Relaxed crystal structures

Ag2HfSe3 (C2/m), relaxed in r2SCAN+rVV10:
{"group": "C2/m", "cell": {"a": 6.809, "b": 11.827, "c": 6.939, "beta": 109.11}, "sites": [["Hf", "4g", 0, 0.1685, 0], ["Ag", "2b", 0, 0.5, 0], ["Ag", "2c", 0, 0, 0.5], ["Ag", "4h", 0, 0.6613, 0.5], ["Se", "4i", 0.2222, 0, 0.2375], ["Se", "8j", 0.2553, 0.3222, 0.2338]]}

Rb2AgSe2 (I4/mmm), relaxed in r2SCAN+rVV10:
{"group": "I4/mmm", "cell": {"a": 4.733, "c": 27.857}, "sites": [["Rb", "4e", 0, 0, 0.1595], ["Rb", "4e", 0, 0, 0.4345], ["Ag", "4d", 0, 0.5, 0.25], ["Se", "4e", 0, 0, 0.0428], ["Se", "4e", 0, 0, 0.3045]]}
